Relaxed structures: Si/Si0.84375Ge0.15625 on Si0.6875Ge0.3125(001)

Each layer is strained to the substrate's lattice, and an alloy is one quasirandom cell.

Bulk Si0.84375Ge0.15625, strained in its (001) plane (5 Ge and 27 Si atoms), relaxed in r2SCAN+rVV10:
32
Lattice="7.7782 0 0 0 7.7782 0 0 0 10.8636" pbc="T T T"
Si 0.001 0.024 0.699
Ge 3.889 0.029 0.695
Si 0.024 3.865 0.678
Si 3.865 3.861 0.673
Si 1.947 3.878 2.041
Ge 5.83 3.878 2.042
Si 1.924 0.01 2.062
Si 5.855 0.01 2.063
Si 1.942 1.947 3.411
Si 5.837 1.924 3.431
Si 1.964 5.831 3.38
Si 5.814 5.853 3.4
Si 0.003 1.944 4.765
Si 3.886 1.94 4.759
Ge 0.003 5.834 4.763
Si 3.886 5.838 4.756
Si 0.003 0.027 6.131
Si 3.886 0.004 6.11
Si 0 3.862 6.125
Si 3.889 3.885 6.104
Si 1.948 0.011 7.463
Si 5.83 0.011 7.464
Si 1.944 3.879 7.457
Si 5.834 3.879 7.458
Si 1.945 1.945 8.823
Si 5.834 1.949 8.828
Si 1.94 5.834 8.776
Si 5.838 5.83 8.782
Si 0.004 1.942 10.182
Si 3.885 1.965 10.16
Ge 0.004 5.837 10.179
Ge 3.885 5.812 10.157

A superlattice of the two layers (8 Ge and 88 Si atoms), relaxed in r2SCAN:
96
Lattice="7.7782 0 0 0 7.7782 0 0 0 32.4339" pbc="T T T"
Si 0.006 0.021 0.696
Si 0 3.868 0.697
Si 3.889 3.891 0.664
Si 3.884 7.776 0.672
Si 1.95 0.002 2.031
Si 5.828 0.002 2.022
Si 1.952 3.887 2.025
Si 5.827 3.887 2.023
Si 1.949 1.946 3.372
Si 5.829 1.944 3.369
Si 1.946 5.832 3.368
Si 5.832 5.834 3.365
Si 0 1.945 4.71
Si 3.89 1.945 4.717
Si -0.001 5.833 4.709
Si 3.89 5.833 4.712
Si 0 0 6.054
Si 0 3.889 6.055
Si 3.89 3.89 6.058
Si 3.889 7.777 6.057
Si 1.944 0 7.4
Si 5.834 0 7.4
Si 1.944 3.889 7.4
Si 5.834 3.889 7.4
Si 1.945 1.944 8.744
Si 5.833 1.945 8.743
Si 1.945 5.834 8.745
Si 5.833 5.834 8.744
Si -0.001 1.944 10.087
Si 3.89 1.945 10.089
Si -0.001 5.835 10.087
Si 3.89 5.834 10.09
Si 3.891 0 11.435
Si 7.776 0 11.432
Si 0 3.889 11.428
Si 3.889 3.889 11.435
Si 1.94 3.891 12.775
Si 5.838 3.891 12.776
Si 1.943 7.777 12.773
Si 5.835 7.777 12.783
Si 1.938 1.943 14.114
Si 5.841 1.949 14.123
Si 1.94 5.835 14.119
Si 5.838 5.83 14.129
Si 3.885 1.965 15.445
Si 0.004 1.941 15.477
Si 0.004 5.837 15.477
Si 3.884 5.815 15.454
Si 0.001 0.001 16.835
Ge 3.889 0.007 16.826
Si 0.024 3.888 16.812
Si 3.864 3.884 16.802
Si 1.924 0.003 18.2
Si 5.855 0.003 18.201
Si 1.948 3.885 18.176
Ge 5.83 3.885 18.177
Si 1.942 1.947 19.541
Si 1.965 5.83 19.522
Si 5.813 5.853 19.543
Si 5.836 1.924 19.562
Si 0.003 1.944 20.897
Si 3.886 1.941 20.892
Ge 0.003 5.834 20.903
Si 3.886 5.838 20.897
Si 3.886 0.006 22.246
Si 3.889 3.884 22.24
Si 0.003 0.029 22.268
Si 0 3.86 22.261
Si 1.948 0.012 23.599
Si 5.83 0.012 23.6
Si 1.944 3.878 23.593
Si 5.834 3.878 23.593
Si 1.94 5.834 24.91
Si 5.838 5.83 24.916
Si 1.944 1.945 24.958
Si 5.834 1.949 24.964
Si 0.004 1.942 26.317
Si 3.885 1.965 26.295
Ge 0.003 5.837 26.315
Ge 3.885 5.811 26.291
Si 0.001 0.025 27.698
Ge 3.889 0.03 27.694
Si 0.024 3.864 27.677
Si 3.865 3.86 27.671
Si 1.947 3.876 29.038
Ge 5.831 3.876 29.04
Si 1.923 0.012 29.061
Si 5.855 0.012 29.063
Si 1.941 1.947 30.412
Si 5.838 1.924 30.434
Si 1.965 5.83 30.372
Si 5.813 5.853 30.394
Si 3.885 5.838 31.747
Si 0.004 1.946 31.77
Si 3.885 1.94 31.76
Ge 0.004 5.832 31.758
